Relaxed structures from a DFT study of Ru on Rh's site at the 1/2⟨110⟩ edge dislocation in Rh (Fm-3m)

They can include metastable forms and reference structures, such as a clean host or a free molecule. Learned potentials proposed many of the starting structures, and made any amorphous part.

The defect in the dipole's cell (Rh743Ru), relaxed in PBEsol with the first 500 atoms held:
744
Lattice="41.6992 0 0 0.0692 26.1953 2.3156 0 0 9.2623" pbc="T T T"
Rh 16.78 1.034 0.742
Rh 36.153 1.019 0.745
Rh 14 1.176 0.719
Rh 38.925 1.153 0.724
Rh 0.006 1.285 0.7
Rh 11.214 1.309 0.691
Rh 2.791 1.379 0.671
Rh 5.601 1.407 0.656
Rh 8.422 1.389 0.664
Rh 30.493 7.317 0.715
Rh 33.156 7.396 0.716
Rh 35.806 7.503 0.72
Rh 38.43 7.634 0.739
Rh 25.084 0.738 0.801
Rh 27.861 0.737 0.801
Rh 22.314 0.795 0.788
Rh 30.628 0.792 0.788
Rh 19.55 0.901 0.766
Rh 33.389 0.894 0.767
Rh 14.578 7.658 0.751
Rh 12.017 7.824 0.811
Rh 41.007 7.792 0.788
Rh 1.848 7.905 0.868
Rh 4.384 7.889 0.949
Rh 9.481 7.899 0.9
Rh 6.939 7.875 0.963
Rh 7.033 3.547 1.344
Rh 12.718 3.399 1.441
Rh 1.308 3.503 1.411
Rh 9.903 3.521 1.391
Rh 4.162 3.551 1.354
Rh 23.738 2.932 1.529
Rh 26.478 2.904 1.532
Rh 29.216 2.93 1.529
Rh 20.998 3.008 1.517
Rh 31.953 3.004 1.519
Rh 18.252 3.119 1.499
Rh 34.696 3.109 1.502
Rh 37.447 3.234 1.481
Rh 15.493 3.253 1.474
Rh 40.213 3.371 1.452
Rh 31.776 9.541 1.483
Rh 34.407 9.638 1.492
Rh 37.022 9.764 1.509
Rh 13.395 9.936 1.548
Rh 39.62 9.91 1.537
Rh 34.248 16.243 1.51
Rh 36.844 16.389 1.54
Rh 0.509 10.043 1.577
Rh 3.093 10.103 1.615
Rh 5.663 10.103 1.632
Rh 8.229 10.099 1.623
Rh 10.809 10.058 1.59
Rh 39.457 16.518 1.558
Rh 0.388 16.619 1.567
Rh 10.941 16.633 1.568
Rh 3.026 16.684 1.574
Rh 5.665 16.708 1.577
Rh 8.304 16.691 1.575
Rh 5.607 5.671 1.94
Rh 2.731 5.662 2.002
Rh 8.459 5.662 1.965
Rh 11.401 5.601 2.108
Rh 16.992 5.339 2.244
Rh 35.967 5.327 2.25
Rh 14.24 5.472 2.208
Rh 38.702 5.452 2.223
Rh 41.498 5.583 2.156
Rh 7.062 25.436 2.25
Rh 22.426 5.138 2.272
Rh 25.132 5.09 2.277
Rh 27.836 5.09 2.277
Rh 30.541 5.136 2.273
Rh 19.714 5.225 2.262
Rh 33.25 5.219 2.264
Rh 33.052 11.78 2.257
Rh 35.662 11.901 2.276
Rh 38.263 12.043 2.299
Rh 12.157 12.201 2.336
Rh 40.862 12.181 2.328
Rh 35.438 18.519 2.309
Rh 38.056 18.652 2.33
Rh 1.667 18.846 2.336
Rh 40.704 18.763 2.335
Rh 4.334 18.893 2.336
Rh 7.002 18.897 2.336
Rh 9.669 18.858 2.336
Rh 34.92 25 2.33
Rh 37.693 25.135 2.309
Rh 15.367 25.154 2.306
Rh 12.598 25.284 2.283
Rh 40.458 25.262 2.287
Rh 1.52 25.368 2.266
Rh 4.286 25.429 2.251
Rh 9.834 25.385 2.261
Rh 1.765 12.274 2.36
Rh 4.365 12.309 2.383
Rh 6.959 12.308 2.386
Rh 9.555 12.281 2.368
Rh 29.353 24.784 2.384
Rh 32.139 24.871 2.355
Rh 15.391 1.105 3.046
Rh 37.538 1.086 3.05
Rh 12.607 1.247 3.021
Rh 40.314 1.221 3.028
Rh 1.398 1.339 3
Rh 4.191 1.401 2.976
Rh 7.014 1.404 2.972
Rh 9.82 1.358 2.991
Rh 29.16 7.291 3.031
Rh 31.826 7.352 3.031
Rh 34.484 7.447 3.033
Rh 15.878 7.583 3.05
Rh 37.122 7.566 3.042
Rh 34.305 14.039 3.05
Rh 26.473 0.73 3.118
Rh 20.932 0.843 3.093
Rh 23.698 0.76 3.112
Rh 29.246 0.758 3.112
Rh 32.009 0.839 3.093
Rh 18.166 0.966 3.069
Rh 34.77 0.955 3.071
Rh 13.291 7.742 3.093
Rh 39.725 7.71 3.074
Rh 0.58 7.864 3.14
Rh 36.904 14.182 3.078
Rh 39.507 14.319 3.099
Rh 0.423 14.427 3.116
Rh 10.9 14.44 3.12
Rh 3.044 14.491 3.131
Rh 5.663 14.512 3.139
Rh 8.281 14.496 3.134
Rh 36.52 20.767 3.131
Rh 39.245 20.887 3.111
Rh 0.26 20.987 3.099
Rh 11.084 21.003 3.098
Rh 2.967 21.057 3.092
Rh 5.671 21.086 3.089
Rh 8.376 21.067 3.091
Rh 3.115 7.908 3.229
Rh 10.748 7.88 3.169
Rh 33.753 20.635 3.176
Rh 5.66 7.875 3.282
Rh 8.213 7.888 3.255
Rh 2.727 3.541 3.696
Rh 5.598 3.55 3.658
Rh 8.47 3.543 3.677
Rh 11.318 3.47 3.736
Rh 25.108 2.911 3.847
Rh 27.847 2.91 3.847
Rh 22.369 2.965 3.84
Rh 30.584 2.962 3.841
Rh 19.627 3.06 3.824
Rh 33.324 3.054 3.827
Rh 16.875 3.184 3.803
Rh 36.07 3.17 3.808
Rh 14.108 3.325 3.774
Rh 38.828 3.302 3.783
Rh 41.604 3.441 3.75
Rh 33.093 9.586 3.803
Rh 35.717 9.698 3.815
Rh 38.323 9.835 3.837
Rh 35.545 16.317 3.842
Rh 1.567 23.199 3.843
Rh 9.782 23.215 3.841
Rh 4.304 23.256 3.836
Rh 7.043 23.263 3.835
Rh 12.102 10.006 3.884
Rh 40.914 9.983 3.872
Rh 1.802 10.084 3.913
Rh 4.38 10.106 3.942
Rh 6.945 10.101 3.946
Rh 9.517 10.087 3.924
Rh 38.149 16.457 3.866
Rh 40.77 16.573 3.879
Rh 1.706 16.656 3.886
Rh 4.346 16.701 3.892
Rh 6.985 16.704 3.892
Rh 9.623 16.667 3.887
Rh 32.239 22.713 3.938
Rh 35.018 22.852 3.903
Rh 37.778 22.985 3.877
Rh 12.524 23.124 3.856
Rh 40.526 23.104 3.858
Rh 9.921 5.642 4.338
Rh 4.181 5.672 4.271
Rh 7.027 5.668 4.258
Rh 1.252 5.631 4.398
Rh 15.623 5.404 4.545
Rh 12.839 5.542 4.488
Rh 40.089 5.519 4.515
Rh 23.779 5.109 4.591
Rh 26.484 5.084 4.593
Rh 29.188 5.107 4.591
Rh 21.071 5.178 4.583
Rh 31.895 5.173 4.585
Rh 18.355 5.279 4.57
Rh 34.607 5.27 4.573
Rh 37.33 5.388 4.554
Rh 34.359 11.836 4.581
Rh 36.964 11.971 4.602
Rh 39.562 12.115 4.629
Rh 34.145 18.441 4.602
Rh 36.742 18.589 4.638
Rh 39.378 18.711 4.65
Rh 16.755 25.083 4.633
Rh 36.308 25.068 4.635
Rh 13.981 25.221 4.61
Rh 39.076 25.2 4.614
Rh 0.14 25.319 4.592
Rh 11.216 25.34 4.587
Rh 2.901 25.405 4.573
Rh 5.673 25.44 4.565
Rh 8.449 25.417 4.569
Rh 0.464 12.235 4.659
Rh 10.856 12.248 4.668
Rh 3.066 12.298 4.689
Rh 5.662 12.311 4.703
Rh 8.256 12.3 4.695
Rh 0.334 18.808 4.651
Rh 11.001 18.823 4.651
Rh 3 18.874 4.652
Rh 5.669 18.9 4.652
Rh 8.336 18.883 4.652
Rh 30.748 24.82 4.686
Rh 33.53 24.933 4.658
Rh 0.006 1.285 5.331
Rh 11.214 1.309 5.322
Rh 2.791 1.379 5.302
Rh 5.601 1.407 5.287
Rh 8.422 1.389 5.295
Rh 30.493 7.317 5.347
Rh 33.156 7.396 5.347
Rh 25.084 0.738 5.432
Rh 27.861 0.737 5.432
Rh 22.314 0.795 5.419
Rh 30.628 0.792 5.419
Rh 19.55 0.901 5.397
Rh 33.389 0.894 5.398
Rh 16.78 1.034 5.373
Rh 36.153 1.019 5.376
Rh 14 1.176 5.35
Rh 38.925 1.153 5.355
Rh 35.806 7.503 5.351
Rh 38.43 7.634 5.37
Rh 14.578 7.658 5.382
Rh 12.017 7.824 5.443
Rh 41.007 7.792 5.419
Rh 35.604 14.11 5.38
Rh 38.204 14.253 5.405
Rh 40.813 14.378 5.423
Rh 1.733 14.465 5.44
Rh 9.59 14.474 5.443
Rh 37.885 20.829 5.435
Rh 40.603 20.94 5.42
Rh 1.614 21.026 5.41
Rh 9.729 21.04 5.409
Rh 12.44 20.958 5.419
Rh 4.32 21.077 5.406
Rh 7.023 21.083 5.405
Rh 1.848 7.905 5.5
Rh 9.481 7.899 5.531
Rh 4.354 14.506 5.452
Rh 6.972 14.509 5.454
Rh 35.145 20.702 5.464
Rh 4.384 7.889 5.58
Rh 6.939 7.875 5.594
Rh 1.308 3.503 6.042
Rh 7.033 3.547 5.975
Rh 9.903 3.521 6.022
Rh 4.162 3.551 5.985
Rh 20.998 3.008 6.148
Rh 18.252 3.119 6.13
Rh 34.696 3.109 6.133
Rh 37.447 3.234 6.112
Rh 15.493 3.252 6.105
Rh 12.718 3.399 6.072
Rh 40.213 3.371 6.083
Rh 31.776 9.541 6.114
Rh 34.407 9.638 6.123
Rh 37.022 9.764 6.14
Rh 34.248 16.243 6.141
Rh 5.673 23.266 6.15
Rh 23.738 2.932 6.16
Rh 26.478 2.904 6.163
Rh 29.216 2.93 6.161
Rh 31.953 3.004 6.15
Rh 13.395 9.936 6.179
Rh 39.62 9.91 6.169
Rh 0.509 10.043 6.208
Rh 3.093 10.103 6.246
Rh 10.809 10.058 6.221
Rh 36.844 16.389 6.171
Rh 39.457 16.518 6.189
Rh 0.388 16.619 6.198
Rh 10.941 16.633 6.199
Rh 3.026 16.684 6.205
Rh 5.665 16.708 6.208
Rh 8.304 16.691 6.206
Rh 33.633 22.782 6.235
Rh 36.4 22.92 6.205
Rh 39.153 23.047 6.183
Rh 13.897 23.066 6.181
Rh 0.198 23.155 6.166
Rh 2.935 23.233 6.154
Rh 8.413 23.245 6.153
Rh 11.152 23.174 6.163
Rh 5.663 10.103 6.263
Rh 8.229 10.099 6.254
Rh 2.731 5.662 6.633
Rh 5.607 5.671 6.571
Rh 8.459 5.662 6.597
Rh 11.401 5.601 6.739
Rh 14.24 5.472 6.839
Rh 41.498 5.583 6.787
Rh 22.426 5.138 6.903
Rh 25.132 5.09 6.908
Rh 27.836 5.09 6.908
Rh 30.541 5.136 6.904
Rh 19.714 5.225 6.893
Rh 33.25 5.219 6.895
Rh 16.992 5.339 6.875
Rh 35.967 5.327 6.881
Rh 38.702 5.452 6.854
Rh 33.052 11.78 6.888
Rh 35.662 11.901 6.907
Rh 38.263 12.043 6.93
Rh 35.438 18.519 6.94
Rh 37.693 25.135 6.94
Rh 15.367 25.154 6.937
Rh 12.598 25.284 6.914
Rh 40.458 25.262 6.919
Rh 1.52 25.368 6.897
Rh 4.286 25.429 6.883
Rh 7.062 25.436 6.881
Rh 9.834 25.385 6.892
Rh 12.157 12.201 6.967
Rh 40.862 12.181 6.959
Rh 1.765 12.274 6.991
Rh 4.365 12.309 7.014
Rh 6.959 12.308 7.017
Rh 9.555 12.281 6.999
Rh 38.056 18.652 6.961
Rh 1.667 18.846 6.967
Rh 40.704 18.763 6.967
Rh 4.334 18.893 6.967
Rh 7.002 18.897 6.967
Rh 9.669 18.858 6.967
Rh 29.353 24.784 7.015
Rh 32.139 24.871 6.986
Rh 34.92 25 6.961
Rh 1.398 1.339 7.631
Rh 4.191 1.401 7.607
Rh 7.014 1.404 7.603
Rh 9.82 1.358 7.622
Rh 26.473 0.73 7.749
Rh 20.932 0.843 7.724
Rh 23.698 0.76 7.743
Rh 29.246 0.758 7.742
Rh 32.009 0.839 7.724
Rh 18.166 0.966 7.7
Rh 34.77 0.955 7.702
Rh 15.391 1.105 7.677
Rh 37.538 1.086 7.681
Rh 12.607 1.247 7.652
Rh 40.314 1.221 7.659
Rh 29.16 7.291 7.662
Rh 31.826 7.352 7.662
Rh 34.484 7.447 7.663
Rh 15.878 7.583 7.681
Rh 37.122 7.566 7.673
Rh 13.291 7.742 7.723
Rh 39.725 7.71 7.705
Rh 34.305 14.039 7.682
Rh 36.904 14.182 7.709
Rh 39.507 14.319 7.73
Rh 0.423 14.427 7.747
Rh 39.245 20.887 7.742
Rh 0.26 20.987 7.73
Rh 11.084 21.003 7.729
Rh 2.967 21.057 7.723
Rh 5.671 21.086 7.721
Rh 8.376 21.067 7.722
Rh 0.58 7.864 7.771
Rh 10.748 7.88 7.8
Rh 10.9 14.44 7.751
Rh 3.044 14.491 7.762
Rh 5.663 14.512 7.77
Rh 8.281 14.496 7.765
Rh 33.753 20.635 7.808
Rh 36.52 20.767 7.763
Rh 3.115 7.909 7.86
Rh 5.66 7.875 7.913
Rh 8.213 7.888 7.885
Rh 2.727 3.541 8.327
Rh 5.598 3.55 8.288
Rh 8.47 3.543 8.308
Rh 16.874 3.183 8.434
Rh 36.07 3.17 8.439
Rh 14.108 3.325 8.405
Rh 38.828 3.302 8.414
Rh 41.604 3.441 8.381
Rh 11.318 3.469 8.366
Rh 33.093 9.586 8.434
Rh 35.717 9.698 8.446
Rh 25.108 2.911 8.478
Rh 27.847 2.91 8.478
Rh 22.369 2.965 8.471
Rh 30.584 2.962 8.472
Rh 19.627 3.06 8.455
Rh 33.324 3.054 8.457
Rh 38.323 9.835 8.468
Rh 12.102 10.006 8.515
Rh 40.914 9.983 8.503
Rh 1.802 10.084 8.544
Rh 35.545 16.317 8.473
Rh 38.149 16.457 8.497
Rh 40.77 16.573 8.51
Rh 1.706 16.656 8.517
Rh 4.346 16.701 8.523
Rh 6.985 16.704 8.523
Rh 9.623 16.667 8.518
Rh 35.018 22.852 8.534
Rh 37.778 22.985 8.508
Rh 12.524 23.124 8.487
Rh 40.526 23.104 8.489
Rh 1.567 23.199 8.474
Rh 9.782 23.215 8.472
Rh 4.304 23.256 8.467
Rh 7.043 23.263 8.466
Rh 4.38 10.106 8.573
Rh 6.945 10.101 8.577
Rh 9.517 10.087 8.555
Rh 32.239 22.713 8.569
Rh 4.181 5.672 8.902
Rh 7.027 5.668 8.889
Rh 1.251 5.631 9.029
Rh 9.921 5.642 8.969
Rh 12.839 5.542 9.119
Rh 40.089 5.519 9.145
Rh 23.779 5.109 9.221
Rh 26.484 5.084 9.224
Rh 29.188 5.107 9.222
Rh 21.071 5.178 9.214
Rh 31.895 5.173 9.216
Rh 18.355 5.279 9.201
Rh 34.607 5.27 9.204
Rh 15.623 5.404 9.176
Rh 37.33 5.388 9.185
Rh 34.359 11.836 9.212
Rh 36.964 11.971 9.233
Rh 34.145 18.441 9.233
Rh 13.981 25.221 9.241
Rh 39.076 25.2 9.245
Rh 0.14 25.319 9.223
Rh 11.216 25.34 9.218
Rh 2.901 25.405 9.204
Rh 5.673 25.44 9.196
Rh 8.449 25.417 9.2
Rh 39.562 12.115 9.259
Rh 0.464 12.235 9.29
Rh 10.856 12.248 9.299
Rh 3.066 12.298 9.32
Rh 5.662 12.311 9.334
Rh 8.256 12.3 9.326
Rh 36.742 18.589 9.269
Rh 39.378 18.711 9.28
Rh 0.334 18.808 9.282
Rh 11.001 18.823 9.282
Rh 3 18.874 9.282
Rh 5.669 18.9 9.283
Rh 8.336 18.883 9.282
Rh 30.748 24.82 9.317
Rh 33.53 24.933 9.288
Rh 16.755 25.083 9.264
Rh 36.308 25.068 9.266
Rh 35.604 14.11 10.011
Rh 38.204 14.253 10.035
Rh 1.614 21.026 10.041
Rh 9.729 21.04 10.04
Rh 12.44 20.958 10.05
Rh 4.32 21.078 10.036
Rh 7.023 21.083 10.036
Rh 40.813 14.378 10.054
Rh 1.733 14.465 10.071
Rh 4.354 14.506 10.083
Rh 6.972 14.509 10.085
Rh 9.59 14.474 10.074
Rh 35.145 20.702 10.095
Rh 37.885 20.829 10.066
Rh 40.603 20.94 10.051
Rh 36.4 22.92 10.836
Rh 39.153 23.047 10.813
Rh 13.897 23.066 10.812
Rh 0.198 23.155 10.796
Rh 2.935 23.233 10.785
Rh 8.413 23.245 10.784
Rh 11.152 23.174 10.794
Rh 5.673 23.266 10.781
Rh 33.633 22.782 10.866
Rh 22.491 7.321 0.716
Rh 25.158 7.275 0.715
Rh 27.826 7.275 0.715
Rh 19.832 7.403 0.717
Rh 17.189 7.517 0.725
Rh 29.08 16.066 1.433
Rh 21.224 9.548 1.484
Rh 23.86 9.485 1.477
Rh 26.498 9.462 1.474
Rh 29.138 9.481 1.477
Rh 18.597 9.65 1.495
Rh 15.987 9.783 1.515
Rh 21.367 16.125 1.455
Rh 31.662 16.115 1.47
Rh 18.777 16.253 1.505
Rh 16.181 16.405 1.538
Rh 13.569 16.536 1.557
Rh 25.237 18.292 2.096
Rh 27.791 18.284 2.098
Rh 22.576 11.701 2.243
Rh 25.194 11.665 2.229
Rh 27.812 11.662 2.229
Rh 30.433 11.698 2.241
Rh 22.694 18.274 2.167
Rh 30.329 18.262 2.172
Rh 20.158 18.364 2.25
Rh 19.96 11.79 2.257
Rh 17.351 11.916 2.277
Rh 14.754 12.065 2.304
Rh 32.867 18.36 2.255
Rh 17.592 18.531 2.304
Rh 14.976 18.67 2.328
Rh 12.33 18.78 2.334
Rh 18.147 25.011 2.329
Rh 23.723 24.787 2.386
Rh 26.539 24.763 2.395
Rh 20.931 24.876 2.356
Rh 23.824 7.292 3.031
Rh 26.492 7.27 3.03
Rh 21.16 7.357 3.031
Rh 18.508 7.456 3.035
Rh 21.313 13.935 3.015
Rh 23.912 13.876 2.987
Rh 26.507 13.86 2.979
Rh 29.102 13.869 2.99
Rh 31.705 13.924 3.019
Rh 18.714 14.051 3.049
Rh 16.117 14.2 3.078
Rh 13.515 14.338 3.101
Rh 16.528 20.783 3.133
Rh 13.799 20.906 3.11
Rh 19.302 20.644 3.184
Rh 22.203 20.538 3.325
Rh 30.873 20.53 3.306
Rh 25.109 20.502 3.421
Rh 27.955 20.498 3.417
Rh 25.232 16.07 3.738
Rh 27.794 16.065 3.739
Rh 22.541 9.509 3.797
Rh 25.179 9.469 3.79
Rh 27.818 9.467 3.79
Rh 30.458 9.506 3.795
Rh 19.909 9.595 3.805
Rh 17.29 9.713 3.819
Rh 14.689 9.858 3.845
Rh 22.654 16.088 3.762
Rh 30.369 16.08 3.765
Rh 20.066 16.181 3.803
Rh 32.955 16.172 3.806
Rh 17.48 16.331 3.84
Rh 14.877 16.474 3.864
Rh 12.256 16.589 3.878
Rh 20.824 22.718 3.942
Rh 18.038 22.864 3.905
Rh 15.274 23.003 3.876
Rh 23.665 22.63 4.001
Rh 26.537 22.621 4.025
Rh 29.409 22.625 3.994
Rh 23.963 18.272 4.438
Rh 26.513 18.296 4.402
Rh 29.062 18.265 4.445
Rh 26.503 11.659 4.543
Rh 29.122 11.675 4.55
Rh 21.429 18.3 4.526
Rh 31.596 18.294 4.532
Rh 21.266 11.742 4.565
Rh 23.885 11.679 4.55
Rh 31.743 11.733 4.564
Rh 18.653 11.848 4.582
Rh 16.052 11.989 4.606
Rh 13.456 12.138 4.635
Rh 18.882 18.448 4.597
Rh 16.289 18.604 4.635
Rh 13.656 18.728 4.648
Rh 22.325 24.823 4.688
Rh 25.127 24.769 4.709
Rh 27.95 24.767 4.708
Rh 19.538 24.941 4.658
Rh 22.492 7.321 5.346
Rh 25.158 7.275 5.346
Rh 27.825 7.276 5.346
Rh 19.832 7.402 5.348
Rh 22.613 13.896 5.313
Rh 25.21 13.864 5.297
Rh 27.803 13.861 5.297
Rh 30.403 13.889 5.319
Rh 20.013 13.984 5.349
Rh 17.189 7.518 5.356
Rh 33.006 13.975 5.35
Rh 17.416 14.125 5.38
Rh 14.817 14.272 5.406
Rh 12.208 14.395 5.426
Rh 15.161 20.847 5.436
Rh 32.337 20.574 5.541
Rh 17.906 20.715 5.469
Rh 20.728 20.582 5.555
Rh 23.678 20.51 5.707
Rh 26.531 20.501 5.744
Rh 29.397 20.504 5.696
Rh 21.224 9.548 6.116
Rh 23.86 9.485 6.109
Rh 26.499 9.461 6.105
Rh 29.138 9.481 6.108
Rh 18.597 9.648 6.126
Rh 15.987 9.783 6.146
Rh 21.365 16.121 6.109
Rh 23.939 16.071 6.073
Rh 26.51 16.068 6.053
Rh 29.079 16.065 6.064
Rh 31.662 16.115 6.1
Rh 18.776 16.253 6.139
Rh 16.181 16.405 6.169
Rh 13.569 16.535 6.188
Rh 19.427 22.79 6.237
Rh 16.655 22.936 6.205
Rh 25.103 22.626 6.336
Rh 27.973 22.619 6.333
Rh 22.236 22.657 6.285
Rh 30.833 22.655 6.278
Rh 25.235 18.298 6.722
Rh 27.79 18.284 6.73
Rh 22.691 18.258 6.805
Rh 30.329 18.261 6.803
Rh 22.576 11.708 6.872
Rh 25.196 11.66 6.859
Rh 27.812 11.661 6.86
Rh 30.433 11.698 6.872
Rh 19.957 11.784 6.887
Rh 17.351 11.916 6.909
Rh 14.754 12.064 6.935
Rh 20.157 18.369 6.879
Rh 32.867 18.36 6.886
Rh 17.591 18.53 6.937
Rh 14.976 18.67 6.959
Rh 12.33 18.78 6.965
Rh 23.721 24.787 7.016
Rh 26.54 24.764 7.028
Rh 20.932 24.876 6.988
Rh 18.146 25.012 6.96
Rh 23.908 13.887 7.623
Rh 26.506 13.858 7.61
Rh 29.102 13.868 7.621
Rh 31.705 13.924 7.65
Rh 23.824 7.293 7.662
Rh 26.491 7.269 7.662
Rh 21.161 7.358 7.663
Rh 18.508 7.456 7.667
Rh 21.316 13.943 7.65
Rh 18.714 14.049 7.68
Rh 16.117 14.2 7.709
Rh 13.514 14.338 7.732
Rh 13.799 20.906 7.742
Rh 19.305 20.645 7.817
Rh 16.528 20.783 7.765
Rh 30.873 20.53 7.937
Rh 22.2 20.534 7.953
Rh 27.955 20.498 8.049
Rh 25.107 20.5 8.055
Rh 22.541 9.513 8.427
Rh 25.179 9.468 8.422
Rh 27.818 9.467 8.421
Rh 30.458 9.506 8.426
Rh 19.909 9.595 8.436
Ru 22.658 16.096 8.393
Rh 25.22 16.068 8.368
Rh 27.797 16.064 8.37
Rh 30.371 16.08 8.396
Rh 20.079 16.178 8.432
Rh 32.954 16.172 8.437
Rh 17.29 9.713 8.45
Rh 14.689 9.858 8.477
Rh 17.477 16.331 8.471
Rh 14.877 16.474 8.496
Rh 12.258 16.589 8.51
Rh 18.039 22.864 8.535
Rh 15.274 23.004 8.507
Rh 23.663 22.628 8.63
Rh 29.409 22.625 8.625
Rh 20.826 22.717 8.573
Rh 26.535 22.62 8.657
Rh 26.515 18.295 9.032
Rh 23.968 18.262 9.074
Rh 29.063 18.265 9.076
Rh 21.268 11.745 9.195
Rh 23.885 11.682 9.18
Rh 26.503 11.658 9.174
Rh 29.122 11.675 9.181
Rh 31.743 11.733 9.195
Rh 18.654 11.848 9.213
Rh 16.052 11.989 9.237
Rh 21.428 18.29 9.151
Rh 31.597 18.294 9.164
Rh 18.882 18.45 9.229
Rh 13.456 12.138 9.266
Rh 16.289 18.605 9.266
Rh 13.655 18.729 9.279
Rh 22.325 24.823 9.319
Rh 25.126 24.768 9.34
Rh 27.95 24.766 9.339
Rh 19.538 24.941 9.288
Rh 22.614 13.912 9.938
Rh 25.213 13.861 9.93
Rh 27.804 13.861 9.928
Rh 30.403 13.889 9.95
Rh 20.01 13.983 9.982
Rh 33.006 13.975 9.982
Rh 17.415 14.125 10.011
Rh 14.817 14.272 10.037
Rh 12.208 14.394 10.057
Rh 17.907 20.715 10.099
Rh 15.16 20.847 10.067
Rh 20.731 20.586 10.193
Rh 32.337 20.574 10.173
Rh 23.668 20.507 10.336
Rh 29.398 20.505 10.327
Rh 26.532 20.5 10.375
Rh 23.94 16.076 10.681
Rh 26.511 16.067 10.68
Rh 16.654 22.935 10.836
Rh 22.236 22.661 10.917
Rh 30.833 22.655 10.91
Rh 19.427 22.79 10.868
Rh 25.099 22.621 10.966
Rh 27.973 22.619 10.964
